Computed properties of CuHgAlTe3 (Cm)

CuHgAlTe3 was built from CuHgInTe3 (Cm; itself a constructed crystal) by replacing In by Al.

The geometry is from r2SCAN (our DFT code, 500 eV cutoff) under symmetry constraints. Single-point runs followed with the hybrid HSE06 (VASP) and r2SCAN+SOC (our DFT code). Values from PBEsol (our DFT code) follow a separate relaxation.

Computing times, on virtual CPUs of a shared AMD EPYC server
Method | k-points | One run
r2SCAN (our DFT code) | 6×5×6 | 1.9 min on 1 CPU
PBEsol (our DFT code) | 6×5×6 | 64 s on 1 CPU
r2SCAN+SOC (our DFT code) | 6×5×6 | 4.2 min on 2 CPUs
TASK (VASP) | 6×5×6 | not given
M06-SX (VASP) | 3×3×3 | not given
HSE06 (VASP) | 3×3×3 | not given
One run is the wall time to compute the 6-atom cell from scratch, at fixed geometry with those k-points, plus any analysis of its bands, orbitals and charges, which differs between methods.

data_CuHgAlTe3
_symmetry_space_group_name_H-M 'Cm'
_symmetry_Int_Tables_number 8
_cell_length_a 14.529
_cell_length_b 4.368
_cell_length_c 6.25
_cell_angle_alpha 90
_cell_angle_beta 115.44
_cell_angle_gamma 90
loop_
_atom_site_label
_atom_site_fract_x
_atom_site_fract_y
_atom_site_fract_z
Cu1 0.0026 0 0.0016
Al1 0.6622 0 0.6384
Te1 0.1538 0 0.8828
Te2 0.5083 0 0.2212
Te3 0.8369 0 0.6108
Hg1 0.3382 0 0.3222

Al has 4 Te at 2.61 to 2.70 Å; Cu has 4 Te at 2.56 to 2.60 Å; Hg has 4 Te at 2.80 to 2.90 Å.

Property | r2SCAN | HSE06 | PBEsol | r2SCAN+SOC
Band gap (eV) | 0.54 | 1.07 | 0.19 | 0.44
Formation energy (eV/atom) | −0.340 | n/a | −0.232 | n/a
Volume per atom (Å³) | 29.85 | n/a | 29.15 | n/a
Bulk modulus (GPa) | 49 | n/a | 51 | n/a
Harmonic-mean electron mass (m_e) | 0.078 | n/a | n/a | 0.070
Harmonic-mean hole mass (m_e) | 0.19 | n/a | n/a | 0.14

In r2SCAN the gap is direct; the valence edge is mainly Te p and Cu d; the conduction edge is mainly Te s, Hg s and Al s.

At 0 K, PBEsol finds no imaginary vibration at the zone centre.